Relaxed structures from a DFT study of one Nb atom on free-standing graphene with a single C vacancy whose 3 rim atoms are replaced by N

They can include metastable forms and reference structures, such as a clean host or a free molecule. Learned potentials proposed many of the starting structures, and made any amorphous part.

A slab (C68N3Nb), relaxed in r2SCAN+rVV10:
72
Lattice="14.7285 0 0 -7.3642 12.7552 0 0 0 14" pbc="T T F"
C -1.23 7.795 6.026
C 1.227 7.794 6.029
C -0.001 8.504 6.019
C -0.001 9.922 6.029
C 4.915 0.003 6.148
C 7.362 0.004 6.083
C 7.363 1.419 6.113
C 6.131 2.128 6.137
C 8.594 2.127 6.139
C 6.135 3.543 6.14
C 8.59 3.543 6.141
C 4.907 4.248 6.138
C 9.818 4.248 6.138
C 2.46 4.257 6.149
C 7.363 4.252 6.134
C 12.266 4.257 6.149
C -2.459 5.67 6.08
C -0.001 5.674 6.081
C 2.456 5.67 6.082
C 4.91 5.668 6.115
C 7.363 5.669 6.143
C 9.816 5.668 6.113
C -1.232 6.379 6.051
C 1.229 6.379 6.053
C 3.684 6.376 6.085
C 6.138 6.381 6.142
C 8.586 6.381 6.14
C 11.042 6.376 6.081
C -3.684 7.792 6.081
C 3.681 7.792 6.088
C -2.457 8.501 6.052
C 2.454 8.5 6.059
C -2.452 9.918 6.082
C 2.449 9.918 6.09
C -1.227 10.631 6.053
C 1.223 10.631 6.058
C -1.226 12.048 6.081
C 1.224 12.048 6.086
C 9.81 0.003 6.156
C 4.899 1.418 6.181
C 9.826 1.418 6.187
C 3.677 3.536 6.183
C 11.049 3.535 6.184
C -1.232 3.563 6.232
C 1.23 3.563 6.232
C -0.001 4.269 6.184
C 6.14 7.802 6.191
C 8.585 7.802 6.187
C 4.907 8.496 6.16
C 9.818 8.496 6.152
C -4.896 9.907 6.236
C 4.893 9.907 6.244
C -3.669 10.621 6.186
C 3.666 10.621 6.195
C -3.664 12.04 6.233
C 3.662 12.04 6.241
C 3.661 2.115 6.26
C 11.064 2.115 6.264
C 7.362 8.526 6.269
C 2.425 1.401 6.428
C 12.302 1.401 6.431
C 7.363 9.954 6.437
C -1.212 2.174 6.455
C 1.21 2.174 6.454
C -6.088 10.62 6.459
C 6.086 10.619 6.463
C -4.877 12.718 6.455
C 4.876 12.718 6.46
N -0.001 1.593 6.74
N -5.985 11.959 6.745
N 5.985 11.96 6.745
Nb 0.001 0.002 7.981

A slab (C68N3Nb, net moment 2 μB), relaxed in r2SCAN+rVV10:
72
Lattice="14.7285 0 0 -7.3642 12.7552 0 0 0 14" pbc="T T F"
N -5.448 12.48 5.86
Nb -6.959 12.175 6.841
C 2.547 0.101 7.05
N 0.055 1.456 7.498
C 2.476 1.491 7.459
C -3.68 12.064 7.521
C 1.238 2.171 7.557
C 4.899 0.006 7.717
C 4.914 1.431 7.748
C -1.157 2.09 7.727
C 3.685 2.156 7.712
C -3.714 10.655 7.682
C -1.21 3.518 7.805
C 1.232 3.564 7.759
C 0 4.256 7.816
C -4.951 9.936 7.832
C -2.488 9.933 7.813
C 7.368 1.412 7.928
C 12.333 1.368 7.888
C 6.135 2.124 7.881
C 11.086 2.092 7.929
C 11.06 3.513 7.914
C 3.685 3.559 7.875
C 12.282 4.225 7.886
C 2.457 4.261 7.871
C -2.46 5.652 7.911
C -0.013 5.668 7.901
C -1.244 6.374 7.915
C 11.037 6.37 7.937
C -3.703 7.792 7.917
C -1.254 7.796 7.925
C -2.482 8.511 7.889
C 9.797 8.512 7.943
C -0.03 9.918 7.949
C -1.255 10.632 7.861
C 8.541 10.611 7.892
C -1.244 12.048 7.853
C -0.014 12.753 7.928
C 9.836 1.403 7.977
C 8.603 2.115 7.965
C 6.139 3.542 7.955
C 8.598 3.532 7.973
C 7.366 4.242 7.996
C 9.826 4.232 7.957
C 4.911 4.252 7.971
C 2.442 5.669 7.969
C 4.9 5.662 8.041
C 7.36 5.659 8.037
C 9.815 5.655 7.97
C 1.212 6.375 7.958
C 3.667 6.367 8.042
C 8.585 6.369 8.017
C 1.202 7.789 8
C 8.572 7.793 8.016
C -0.026 8.502 7.958
C 1.197 10.623 8.011
C 1.21 12.04 7.993
C 2.442 12.743 8.014
C 4.906 12.695 8.042
C 6.127 6.363 8.07
C 3.654 7.778 8.083
C 6.113 7.775 8.095
C 2.426 8.49 8.06
C 4.878 8.474 8.11
C 7.332 8.485 8.059
C 2.417 9.906 8.074
C 4.855 9.883 8.127
C 7.325 9.909 8.052
C 3.64 10.607 8.113
C 6.055 10.607 8.123
C 3.657 12.023 8.07
N 6.047 11.971 8.14

A slab (C68N3Nb, net moment 2 μB), relaxed in r2SCAN+rVV10:
72
Lattice="14.7285 0 0 -7.3642 12.7552 0 0 0 14" pbc="T T F"
N -5.91 12.223 6.031
C 2.591 0.062 6.567
C 2.458 1.458 6.97
N -0.053 1.558 7.064
C 1.191 2.189 7.105
C -3.661 12.041 7.089
C 4.906 1.42 7.314
C 3.677 2.142 7.288
C -1.228 2.165 7.297
C 1.215 3.583 7.345
C -2.447 12.748 7.278
C -1.252 3.574 7.369
C -0.018 4.279 7.395
C -3.734 10.643 7.393
C -1.23 12.042 7.442
C 7.366 1.405 7.516
C 12.321 1.379 7.486
C 6.13 2.115 7.467
C 11.074 2.096 7.528
C 3.67 3.539 7.46
C 11.045 3.52 7.519
C 2.441 4.261 7.459
C 12.253 4.259 7.481
C -2.479 5.677 7.536
C -0.022 5.684 7.502
C -1.256 6.389 7.536
C -2.497 9.933 7.476
C -0.023 9.919 7.548
C -1.253 10.627 7.47
C 0.002 12.748 7.514
C 9.835 1.4 7.569
C 8.598 2.109 7.564
C 6.126 3.528 7.562
C 8.588 3.524 7.594
C 4.898 4.234 7.575
C 7.356 4.231 7.628
C 9.813 4.231 7.584
C 2.434 5.67 7.569
C 9.803 5.651 7.63
C 1.208 6.381 7.565
C 11.021 6.38 7.594
C -3.714 7.796 7.604
C -1.259 7.805 7.561
C 1.205 7.796 7.61
C -2.49 8.512 7.559
C -0.024 8.506 7.573
C 1.212 10.623 7.594
C 1.233 12.039 7.573
C 3.706 12.024 7.65
C 2.471 12.741 7.592
C 4.969 12.696 7.627
C 4.888 5.646 7.666
C 7.349 5.642 7.703
C 6.114 6.342 7.732
C 3.662 6.363 7.66
C 8.576 6.354 7.713
C 3.658 7.775 7.718
C 2.432 8.493 7.672
C 9.784 8.505 7.695
C -4.97 9.928 7.684
C 2.434 9.91 7.667
C 3.665 10.61 7.712
C 6.103 7.751 7.802
C 8.566 7.771 7.778
C 4.883 8.466 7.793
C 4.878 9.887 7.801
N 6.142 11.963 7.76
Nb -6.487 12.648 7.751
C 7.325 8.454 7.852
C 7.321 9.858 7.949
C 6.087 10.586 7.864
C 8.523 10.572 7.969
